Relaxed structures from a DFT study of AlMe adsorbed on hydroxylated α-Al2O3(0001), with 15.3 bridging OH per nm²

They can include metastable forms and reference structures, such as a clean host or a free molecule. Learned potentials proposed many of the starting structures, and made any amorphous part.

The free adsorbate (AlCH3), relaxed in r2SCAN+rVV10:
5
AlCH3
Al 0.648 -1.712 0
C -0.053 0.139 0
H -0.308 0.483 -1.01
H 0.674 0.854 0.404
H -0.962 0.236 0.606

A slab (Al50CH24O84), relaxed in r2SCAN+rVV10 with the first 35 atoms held:
159
Lattice="12.5758 0 0 -6.2879 10.891 0 0 0 24" pbc="T T F"
Al 0.001 0 5
Al 8.085 1.556 5
Al 3.594 3.112 5
Al -0.897 4.668 5
Al 7.187 6.224 5
Al 2.696 7.78 5
Al -1.796 9.335 5
O 11.002 0.59 5.137
O 1.299 1.069 5.137
O 3.871 1.453 5.137
O 6.511 2.146 5.137
O 9.383 2.625 5.137
O -0.621 3.009 5.137
O 2.019 3.702 5.137
O 4.892 4.181 5.137
O 7.464 4.565 5.137
O -2.472 5.258 5.137
O 0.401 5.737 5.137
O 2.972 6.121 5.137
O 5.612 6.814 5.137
O -4.091 7.293 5.137
O -1.519 7.677 5.137
O 1.121 8.369 5.137
O 3.994 8.848 5.137
O 6.565 9.233 5.137
O -3.37 9.925 5.137
O -0.498 10.404 5.137
O 2.074 10.789 5.137
Al 5.391 1.038 6.002
Al 0.899 2.594 6.002
Al 8.984 4.149 6.002
Al 4.492 5.705 6.002
Al 0.001 7.261 6.002
Al -4.49 8.817 6.002
Al 3.594 10.373 6.002
Al 2.694 0.519 6.28
Al 10.782 2.075 6.282
Al 6.291 3.631 6.28
Al 1.794 5.187 6.28
Al -2.694 6.741 6.28
Al 5.391 8.299 6.282
Al 0.9 9.855 6.279
O 4.275 0.069 7.278
O 6.791 0.56 7.276
O 9.602 0.931 7.278
O -0.215 1.622 7.28
O 2.298 2.119 7.279
O 5.111 2.493 7.28
O 7.871 3.175 7.281
O 10.382 3.67 7.278
O 0.615 4.047 7.284
O 3.38 4.732 7.282
O 5.889 5.223 7.283
O 8.698 5.599 7.28
O -1.12 6.293 7.278
O 1.4 6.782 7.275
O 4.207 7.154 7.282
O 6.97 7.841 7.281
O -3.095 8.338 7.279
O -0.288 8.714 7.275
O 2.484 9.401 7.276
O 4.996 9.892 7.28
O -4.776 10.267 7.279
Al 3.595 3.111 8.14
Al 2.693 7.78 8.148
Al -1.801 9.339 8.145
Al 0.003 0.002 8.159
Al 8.094 1.551 8.151
Al -0.906 4.668 8.165
Al 7.188 6.219 8.15
Al 5.398 1.038 8.605
Al 0.895 2.6 8.617
Al 8.987 4.142 8.616
Al 4.489 5.705 8.614
Al -0.01 7.277 8.603
Al -4.495 8.815 8.61
Al 3.603 10.368 8.615
O 3.874 1.685 9.445
O 0.186 5.642 9.442
O 1.312 8.269 9.44
O 8.368 0.116 9.459
O 11.197 0.465 9.47
O 1.115 0.965 9.458
O 6.703 2.028 9.466
O 9.207 2.513 9.469
O -0.615 3.235 9.471
O 2.216 3.613 9.48
O 4.702 4.084 9.495
O 7.46 4.776 9.465
O -2.288 5.134 9.473
O 2.971 6.326 9.47
O 5.796 6.69 9.473
O 8.294 7.181 9.47
O -1.531 7.908 9.466
O 3.818 8.732 9.469
O 6.572 9.44 9.474
O -3.19 9.818 9.466
O -0.677 10.298 9.454
Al 1.726 5.216 10.335
Al 2.696 0.539 10.38
Al 10.799 2.068 10.392
Al 6.305 3.61 10.397
Al -2.696 6.728 10.372
Al 5.402 8.284 10.402
Al 0.908 9.847 10.382
Al 8.081 1.563 10.723
Al 3.605 3.114 10.697
Al 7.152 6.2 10.721
Al 2.691 7.803 10.719
Al -1.807 9.37 10.707
Al -6.281 10.89 10.741
Al -0.883 4.682 10.777
O 1.536 6.697 11.511
O 4.084 0.005 11.593
O 6.946 0.437 11.602
H 4.837 0.617 11.632
O 9.619 1.087 11.567
O -0.418 1.532 11.612
O 2.442 2.043 11.563
O 5.128 2.634 11.556
O 7.678 3.083 11.629
O -2.027 3.55 11.63
O 0.654 4.3 11.633
O 6.033 5.077 11.622
O 8.708 5.77 11.558
O -1.346 6.241 11.611
H -0.592 6.854 11.636
O 4.219 7.296 11.579
O 6.759 7.709 11.648
O -2.999 8.281 11.616
O -0.284 8.879 11.564
O 2.278 9.319 11.619
O 5.171 9.755 11.62
H 3.019 9.948 11.65
O -4.735 10.57 11.628
H 0.34 2.137 11.652
H 8.439 3.688 11.652
H 7.596 8.19 11.655
O 3.159 4.586 11.778
H 3.853 5.273 11.858
H -4.31 9.759 11.92
H 7.321 0.157 12.44
H 2.656 1.652 12.414
H -2.619 7.986 12.449
H 9.796 1.328 12.476
H 5.299 2.817 12.479
H -1.633 3.264 12.459
H 6.431 4.801 12.451
H 8.91 5.937 12.477
H 1.581 6.533 12.473
H 4.341 7.579 12.486
H -0.118 9.133 12.472
H 5.545 9.511 12.47
Al 1.735 4.302 13.013
H 1.726 5.723 13.816
H 1.238 1.959 14.047
C 1.835 2.836 14.317
H 2.864 2.484 14.47
H 1.493 3.175 15.299

A slab (Al50CH24O84), relaxed in r2SCAN+rVV10 with the first 35 atoms held:
159
Lattice="12.5758 0 0 -6.2879 10.891 0 0 0 24" pbc="T T F"
Al 0.001 0 5
Al 8.085 1.556 5
Al 3.594 3.112 5
Al -0.897 4.668 5
Al 7.187 6.224 5
Al 2.696 7.78 5
Al -1.796 9.335 5
O 11.002 0.59 5.137
O 1.299 1.069 5.137
O 3.871 1.453 5.137
O 6.511 2.146 5.137
O 9.383 2.625 5.137
O -0.621 3.009 5.137
O 2.019 3.702 5.137
O 4.892 4.181 5.137
O 7.464 4.565 5.137
O -2.472 5.258 5.137
O 0.401 5.737 5.137
O 2.972 6.121 5.137
O 5.612 6.814 5.137
O -4.091 7.293 5.137
O -1.519 7.677 5.137
O 1.121 8.369 5.137
O 3.994 8.848 5.137
O 6.565 9.233 5.137
O -3.37 9.925 5.137
O -0.498 10.404 5.137
O 2.074 10.789 5.137
Al 5.391 1.038 6.002
Al 0.899 2.594 6.002
Al 8.984 4.149 6.002
Al 4.492 5.705 6.002
Al 0.001 7.261 6.002
Al -4.49 8.817 6.002
Al 3.594 10.373 6.002
Al 2.695 0.517 6.28
Al 10.78 2.075 6.282
Al 6.292 3.631 6.281
Al 1.794 5.187 6.28
Al -2.694 6.742 6.281
Al 5.391 8.299 6.282
Al 0.9 9.855 6.279
O 4.276 0.068 7.279
O 6.79 0.561 7.278
O 9.6 0.933 7.279
O -0.215 1.621 7.28
O 2.297 2.118 7.28
O 5.109 2.493 7.28
O 7.869 3.176 7.281
O 10.382 3.669 7.279
O 0.616 4.044 7.285
O 3.379 4.732 7.282
O 5.889 5.224 7.284
O 8.699 5.599 7.279
O -1.118 6.29 7.276
O 1.401 6.782 7.275
O 4.207 7.154 7.282
O 6.969 7.842 7.282
O -3.094 8.338 7.276
O -0.286 8.715 7.274
O 2.482 9.402 7.276
O 4.994 9.893 7.279
O -4.775 10.268 7.277
Al 3.596 3.111 8.136
Al 2.693 7.782 8.148
Al -1.798 9.335 8.149
Al 8.091 1.555 8.152
Al -0.907 4.668 8.164
Al 7.191 6.22 8.155
Al -6.285 10.889 8.152
Al 5.397 1.035 8.608
Al 0.894 2.597 8.615
Al 8.985 4.149 8.617
Al 4.492 5.709 8.614
Al -0.008 7.274 8.603
Al -4.495 8.811 8.612
Al 3.595 10.371 8.613
O 3.871 1.676 9.449
O 0.192 5.635 9.439
O 1.313 8.268 9.44
O 8.363 0.12 9.461
O 11.188 0.475 9.469
O 1.115 0.964 9.462
O 6.697 2.035 9.467
O 9.2 2.518 9.469
O -0.615 3.228 9.472
O 2.216 3.605 9.482
O 4.7 4.084 9.494
O 7.461 4.785 9.467
O -2.285 5.132 9.475
O 2.972 6.325 9.471
O 5.798 6.698 9.473
O 8.3 7.181 9.466
O -1.523 7.902 9.458
O 3.814 8.735 9.466
O 6.566 9.454 9.466
O -3.188 9.812 9.461
O -0.685 10.299 9.463
Al 1.731 5.212 10.331
Al 2.694 0.508 10.374
Al 10.784 2.075 10.393
Al 6.306 3.629 10.396
Al -2.686 6.726 10.386
Al 5.398 8.29 10.398
Al 0.902 9.848 10.383
Al 12.554 0.015 10.724
Al 8.069 1.57 10.724
Al 3.603 3.103 10.688
Al 7.167 6.24 10.73
Al 2.688 7.804 10.719
Al -1.82 9.349 10.721
Al -0.875 4.672 10.773
O 1.538 6.689 11.512
O 6.938 0.442 11.606
H 4.826 0.592 11.64
O 9.608 1.095 11.569
O -0.422 1.535 11.627
O 2.457 2.011 11.582
H 0.322 2.159 11.645
O 5.125 2.645 11.56
O 7.67 3.093 11.631
O -2.026 3.549 11.627
O 0.664 4.281 11.629
O 6.038 5.104 11.623
O 8.707 5.758 11.57
O -1.323 6.216 11.615
H -0.575 6.835 11.635
O 4.216 7.301 11.576
O 6.769 7.762 11.63
O -2.949 8.22 11.602
O -0.277 8.88 11.563
O 2.275 9.321 11.62
O 5.142 9.771 11.61
O -4.764 10.445 11.566
O -2.223 10.879 11.615
H 8.424 3.707 11.658
H 7.528 8.37 11.652
H 3.021 9.944 11.651
O 3.162 4.573 11.781
H 3.866 5.251 11.86
H 7.32 0.157 12.439
H 2.807 1.7 12.421
H 6.443 4.823 12.447
H -2.569 7.941 12.439
H 5.521 9.497 12.449
H 9.775 1.347 12.477
H 5.306 2.843 12.477
H -1.642 3.269 12.462
H 8.887 6.002 12.477
H 1.582 6.532 12.474
H 4.344 7.576 12.485
H -0.107 9.12 12.473
H -4.591 10.674 12.479
Al 1.739 4.299 13.011
H 1.724 5.712 13.826
H 1.164 1.985 14.036
C 1.82 2.818 14.309
H 2.829 2.405 14.438
H 1.514 3.16 15.302

A slab (Al50CH24O84), relaxed in r2SCAN+rVV10 with the first 35 atoms held:
159
Lattice="12.5758 0 0 -6.2879 10.891 0 0 0 24" pbc="T T F"
Al 0.001 0 5
Al 8.085 1.556 5
Al 3.594 3.112 5
Al -0.897 4.668 5
Al 7.187 6.224 5
Al 2.696 7.78 5
Al -1.796 9.335 5
O 11.002 0.59 5.137
O 1.299 1.069 5.137
O 3.871 1.453 5.137
O 6.511 2.146 5.137
O 9.383 2.625 5.137
O -0.621 3.009 5.137
O 2.019 3.702 5.137
O 4.892 4.181 5.137
O 7.464 4.565 5.137
O -2.472 5.258 5.137
O 0.401 5.737 5.137
O 2.972 6.121 5.137
O 5.612 6.814 5.137
O -4.091 7.293 5.137
O -1.519 7.677 5.137
O 1.121 8.369 5.137
O 3.994 8.848 5.137
O 6.565 9.233 5.137
O -3.37 9.925 5.137
O -0.498 10.404 5.137
O 2.074 10.789 5.137
Al 5.391 1.038 6.002
Al 0.899 2.594 6.002
Al 8.984 4.149 6.002
Al 4.492 5.705 6.002
Al 0.001 7.261 6.002
Al -4.49 8.817 6.002
Al 3.594 10.373 6.002
Al 2.694 0.521 6.279
Al 10.78 2.075 6.282
Al 6.291 3.631 6.282
Al 1.796 5.19 6.282
Al -2.694 6.74 6.277
Al 5.388 8.298 6.282
Al 0.903 9.854 6.281
O 4.273 0.067 7.288
O 6.79 0.557 7.274
O 9.603 0.93 7.277
O -0.211 1.622 7.28
O 2.301 2.121 7.283
O 5.102 2.485 7.287
O 7.87 3.175 7.276
O 10.381 3.674 7.27
O 0.62 4.047 7.282
O 3.373 4.736 7.283
O 5.887 5.224 7.277
O 8.695 5.601 7.274
O -1.117 6.295 7.274
O 1.403 6.786 7.278
O 4.207 7.154 7.284
O 6.969 7.843 7.281
O -3.094 8.335 7.272
O -0.281 8.713 7.277
O 2.483 9.399 7.282
O 4.996 9.891 7.281
O -4.775 10.271 7.284
Al -1.791 9.325 8.14
Al 12.572 0.002 8.158
Al 8.094 1.552 8.151
Al 3.591 3.124 8.151
Al -0.902 4.673 8.15
Al 7.185 6.214 8.151
Al 2.698 7.78 8.165
Al 5.403 1.038 8.606
Al 0.891 2.616 8.618
Al 8.984 4.146 8.609
Al 4.488 5.708 8.619
Al 0.002 7.267 8.612
Al -4.507 8.799 8.595
Al 3.601 10.368 8.621
O -0.637 3.239 9.443
O 0.201 5.639 9.442
O -3.183 9.784 9.442
O 8.368 0.116 9.461
O 11.203 0.475 9.469
O 1.129 0.991 9.472
O 3.843 1.675 9.48
O 6.707 2.028 9.45
O 9.204 2.516 9.457
O 2.215 3.587 9.507
O 4.707 4.069 9.463
O 7.461 4.785 9.454
O -2.295 5.154 9.454
O 2.97 6.332 9.481
O 5.798 6.7 9.47
O 8.295 7.186 9.464
O -1.523 7.91 9.466
O 1.312 8.258 9.469
O 3.818 8.738 9.479
O 6.583 9.461 9.477
O -0.679 10.299 9.461
Al 2.706 0.459 10.259
Al 10.788 2.083 10.392
Al 6.313 3.618 10.389
Al 1.757 5.197 10.392
Al -2.7 6.749 10.372
Al 5.406 8.302 10.407
Al 0.918 9.851 10.397
Al -0.002 0.038 10.749
Al 8.077 1.57 10.723
Al 3.618 3.118 10.729
Al -0.936 4.702 10.724
Al 7.156 6.215 10.725
Al -1.791 9.37 10.717
Al 2.682 7.786 10.752
O 5.17 2.631 11.509
O 0.602 4.243 11.527
O 8.715 5.795 11.547
O 4.059 0.051 11.554
O 6.939 0.444 11.592
H 4.824 0.654 11.574
O 9.616 1.092 11.56
O -0.434 1.562 11.609
O 7.688 3.097 11.61
O -2.06 3.571 11.604
H 8.459 3.687 11.639
O 6.032 5.094 11.596
O -1.35 6.246 11.602
O 1.54 6.66 11.589
H -0.577 6.835 11.645
O 4.235 7.32 11.579
O 6.776 7.74 11.635
H 7.611 8.227 11.635
O -2.991 8.305 11.618
O -0.28 8.892 11.576
O 2.276 9.317 11.631
O 5.188 9.779 11.622
O -4.704 10.679 11.59
H 0.294 2.192 11.729
O 3.231 4.66 11.675
H 3.953 5.321 11.696
H 3.018 9.944 11.666
O 2.563 2.312 12.035
H -4.309 9.943 12.061
H -2.624 7.983 12.448
H 7.265 0.2 12.46
H 9.797 1.328 12.47
H 2.898 1.509 12.455
H 5.281 2.785 12.451
H -1.686 3.328 12.456
H 0.768 4.373 12.516
H 6.346 4.811 12.459
H 8.923 5.892 12.475
H 1.68 6.36 12.502
H 4.375 7.528 12.504
H -0.085 9.082 12.493
H 5.517 9.532 12.489
Al 2.614 3.805 13.438
H 5.2 3.987 14.106
H 4.712 2.281 14.216
C 4.361 3.316 14.348
H 4.218 3.433 15.427

A slab (Al50CH24O84), relaxed in r2SCAN+rVV10 with the first 35 atoms held:
159
Lattice="12.5758 0 0 -6.2879 10.891 0 0 0 24" pbc="T T F"
Al 0.001 0 5
Al 8.085 1.556 5
Al 3.594 3.112 5
Al -0.897 4.668 5
Al 7.187 6.224 5
Al 2.696 7.78 5
Al -1.796 9.335 5
O 11.002 0.59 5.137
O 1.299 1.069 5.137
O 3.871 1.453 5.137
O 6.511 2.146 5.137
O 9.383 2.625 5.137
O -0.621 3.009 5.137
O 2.019 3.702 5.137
O 4.892 4.181 5.137
O 7.464 4.565 5.137
O -2.472 5.258 5.137
O 0.401 5.737 5.137
O 2.972 6.121 5.137
O 5.612 6.814 5.137
O -4.091 7.293 5.137
O -1.519 7.677 5.137
O 1.121 8.369 5.137
O 3.994 8.848 5.137
O 6.565 9.233 5.137
O -3.37 9.925 5.137
O -0.498 10.404 5.137
O 2.074 10.789 5.137
Al 5.391 1.038 6.002
Al 0.899 2.594 6.002
Al 8.984 4.149 6.002
Al 4.492 5.705 6.002
Al 0.001 7.261 6.002
Al -4.49 8.817 6.002
Al 3.594 10.373 6.002
Al 2.694 0.519 6.28
Al 10.782 2.075 6.283
Al 6.292 3.631 6.28
Al 1.794 5.187 6.281
Al -2.694 6.741 6.28
Al 5.391 8.299 6.282
Al 0.9 9.855 6.279
O 4.275 0.069 7.278
O 6.791 0.56 7.276
O 9.602 0.931 7.278
O -0.215 1.622 7.28
O 2.297 2.119 7.279
O 5.11 2.494 7.28
O 7.871 3.175 7.281
O 10.382 3.67 7.278
O 0.615 4.047 7.284
O 3.38 4.732 7.282
O 5.889 5.223 7.283
O 8.698 5.599 7.28
O -1.12 6.293 7.278
O 1.399 6.782 7.275
O 4.207 7.154 7.282
O 6.97 7.841 7.281
O -3.095 8.338 7.279
O -0.288 8.714 7.275
O 2.484 9.401 7.276
O 4.996 9.892 7.28
O -4.776 10.267 7.279
Al 3.595 3.111 8.14
Al 2.693 7.781 8.148
Al -1.801 9.339 8.145
Al 0.003 0.002 8.159
Al 8.095 1.551 8.151
Al -0.906 4.668 8.165
Al 7.188 6.22 8.15
Al 5.398 1.038 8.606
Al 0.895 2.6 8.618
Al 8.987 4.143 8.616
Al 4.489 5.705 8.614
Al -0.01 7.277 8.603
Al -4.495 8.815 8.61
Al 3.603 10.368 8.615
O 3.874 1.685 9.444
O 0.186 5.642 9.442
O 1.312 8.27 9.44
O 8.368 0.117 9.459
O 11.197 0.465 9.47
O 1.114 0.965 9.458
O 6.703 2.029 9.466
O 9.207 2.513 9.469
O -0.615 3.235 9.471
O 2.216 3.613 9.48
O 4.702 4.084 9.495
O 7.46 4.776 9.465
O -2.288 5.134 9.473
O 2.971 6.326 9.47
O 5.796 6.69 9.473
O 8.294 7.181 9.47
O -1.531 7.908 9.466
O 3.818 8.733 9.469
O 6.572 9.44 9.474
O -3.19 9.818 9.466
O -0.677 10.298 9.454
Al 1.727 5.215 10.335
Al 2.696 0.539 10.38
Al 10.799 2.068 10.392
Al 6.305 3.611 10.397
Al -2.696 6.728 10.372
Al 5.402 8.284 10.402
Al 0.908 9.847 10.381
Al 0.007 -0.001 10.741
Al 8.081 1.563 10.723
Al 3.605 3.114 10.697
Al 7.152 6.201 10.721
Al 2.691 7.803 10.719
Al -1.807 9.37 10.707
Al -0.882 4.682 10.777
O 1.535 6.697 11.511
O 4.084 0.005 11.593
O 6.945 0.437 11.602
H 4.837 0.616 11.631
O 9.619 1.087 11.567
O -0.418 1.532 11.612
O 2.442 2.043 11.563
O 5.127 2.635 11.556
O 7.678 3.084 11.629
O -2.026 3.55 11.63
O 0.654 4.3 11.633
O 6.033 5.078 11.622
O 8.708 5.771 11.558
O -1.346 6.241 11.611
H -0.592 6.854 11.636
O 4.219 7.296 11.579
O 6.759 7.71 11.648
O -2.998 8.281 11.616
O -0.284 8.879 11.564
O 2.278 9.32 11.619
O 5.171 9.755 11.619
H 3.019 9.948 11.65
O -4.735 10.57 11.628
H 0.34 2.137 11.653
H 8.438 3.689 11.652
H 7.595 8.191 11.654
O 3.159 4.586 11.778
H 3.854 5.272 11.858
H -4.311 9.761 11.924
H 7.321 0.157 12.44
H 2.657 1.654 12.414
H -2.619 7.986 12.449
H 9.795 1.328 12.476
H 5.298 2.815 12.479
H -1.632 3.264 12.459
H 6.428 4.803 12.452
H 8.909 5.939 12.478
H 1.58 6.534 12.472
H 4.341 7.579 12.486
H -0.119 9.133 12.472
H 5.544 9.511 12.47
Al 1.736 4.302 13.013
H 1.725 5.723 13.818
H 1.221 1.963 14.04
C 1.827 2.832 14.314
H 2.852 2.469 14.467
H 1.486 3.172 15.297

A slab (Al49H21O84), relaxed in r2SCAN+rVV10 with the first 35 atoms held:
154
Lattice="12.5758 0 0 -6.2879 10.891 0 0 0 24" pbc="T T F"
Al 0.001 0 5
Al 8.085 1.556 5
Al 3.594 3.112 5
Al -0.897 4.668 5
Al 7.187 6.224 5
Al 2.696 7.78 5
Al -1.796 9.335 5
O 11.002 0.59 5.137
O 1.299 1.069 5.137
O 3.871 1.453 5.137
O 6.511 2.146 5.137
O 9.383 2.625 5.137
O -0.621 3.009 5.137
O 2.019 3.702 5.137
O 4.892 4.181 5.137
O 7.464 4.565 5.137
O -2.472 5.258 5.137
O 0.401 5.737 5.137
O 2.972 6.121 5.137
O 5.612 6.814 5.137
O -4.091 7.293 5.137
O -1.519 7.677 5.137
O 1.121 8.369 5.137
O 3.994 8.848 5.137
O 6.565 9.233 5.137
O -3.37 9.925 5.137
O -0.498 10.404 5.137
O 2.074 10.789 5.137
Al 5.391 1.038 6.002
Al 0.899 2.594 6.002
Al 8.984 4.149 6.002
Al 4.492 5.705 6.002
Al 0.001 7.261 6.002
Al -4.49 8.817 6.002
Al 3.594 10.373 6.002
Al 2.694 0.521 6.282
Al 10.781 2.075 6.281
Al 6.289 3.63 6.281
Al 1.797 5.187 6.282
Al -2.694 6.742 6.28
Al 5.39 8.299 6.282
Al 0.9 9.854 6.281
O 4.275 0.066 7.28
O 6.79 0.558 7.276
O 9.6 0.931 7.278
O -0.216 1.623 7.28
O 2.297 2.116 7.277
O 5.108 2.489 7.278
O 7.87 3.175 7.281
O 10.382 3.672 7.278
O 0.614 4.048 7.278
O 3.378 4.733 7.281
O 5.891 5.225 7.277
O 8.699 5.601 7.28
O -1.116 6.291 7.283
O 1.398 6.783 7.279
O 4.208 7.156 7.279
O 6.97 7.843 7.28
O -3.093 8.338 7.281
O -0.286 8.711 7.28
O 2.48 9.399 7.28
O 4.995 9.893 7.28
O -4.776 10.267 7.281
Al 7.185 6.221 8.146
Al -1.798 9.338 8.147
Al 0.002 0.002 8.159
Al 8.089 1.55 8.15
Al 3.594 3.11 8.155
Al -0.896 4.666 8.153
Al 2.697 7.777 8.151
Al 5.388 1.041 8.609
Al 0.897 2.597 8.615
Al 8.982 4.144 8.61
Al 4.485 5.702 8.611
Al -0.004 7.264 8.612
Al -4.494 8.821 8.61
Al 3.599 10.37 8.613
O 8.365 0.117 9.462
O 11.194 0.467 9.47
O 1.111 0.964 9.462
O 3.871 1.684 9.457
O 6.7 2.026 9.466
O 9.203 2.515 9.466
O -0.623 3.239 9.462
O 2.204 3.598 9.465
O 4.708 4.075 9.468
O 7.459 4.778 9.461
O -2.292 5.148 9.466
O 0.207 5.638 9.47
O 2.969 6.345 9.463
O 5.794 6.693 9.468
O 8.29 7.187 9.47
O -1.53 7.906 9.472
O 1.304 8.258 9.468
O 3.811 8.741 9.47
O 6.57 9.442 9.472
O -3.19 9.82 9.473
O -0.677 10.299 9.457
Al 2.697 0.55 10.396
Al 10.796 2.066 10.385
Al 6.289 3.609 10.387
Al 1.794 5.188 10.39
Al -2.705 6.744 10.372
Al 5.395 8.29 10.391
Al 0.905 9.851 10.386
Al 0.008 0.004 10.741
Al 8.075 1.568 10.721
Al 3.576 3.143 10.734
Al -0.929 4.699 10.727
Al 7.148 6.201 10.713
Al 2.677 7.799 10.722
Al -1.806 9.378 10.707
O 4.086 0.002 11.607
O 6.946 0.438 11.607
H 4.829 0.627 11.642
O 9.615 1.09 11.565
O -0.419 1.54 11.613
O 2.428 2.035 11.578
H 0.349 2.137 11.648
O 5.117 2.641 11.561
O 7.669 3.086 11.628
O -2.044 3.556 11.614
H 8.429 3.692 11.644
O 0.611 4.232 11.572
O 3.17 4.665 11.63
O 6.033 5.081 11.609
O 8.707 5.776 11.554
O -1.347 6.236 11.623
O 1.546 6.675 11.609
H -0.59 6.848 11.648
O 4.217 7.32 11.571
O 6.751 7.707 11.649
O -2.999 8.283 11.618
O -0.286 8.877 11.57
O 2.275 9.319 11.628
O 5.172 9.762 11.621
O -4.739 10.562 11.634
H 3.917 5.286 11.652
H 7.589 8.186 11.66
H 3.022 9.941 11.65
H -4.312 9.742 11.894
H 7.337 0.157 12.437
H 2.651 1.673 12.438
H -1.634 3.259 12.431
H 6.42 4.799 12.441
H 1.933 6.39 12.439
H -2.615 7.986 12.448
H 9.791 1.339 12.472
H 5.282 2.869 12.475
H 0.791 4.467 12.481
H 8.898 5.95 12.474
H 4.376 7.592 12.474
H -0.125 9.154 12.472
H 5.567 9.507 12.458
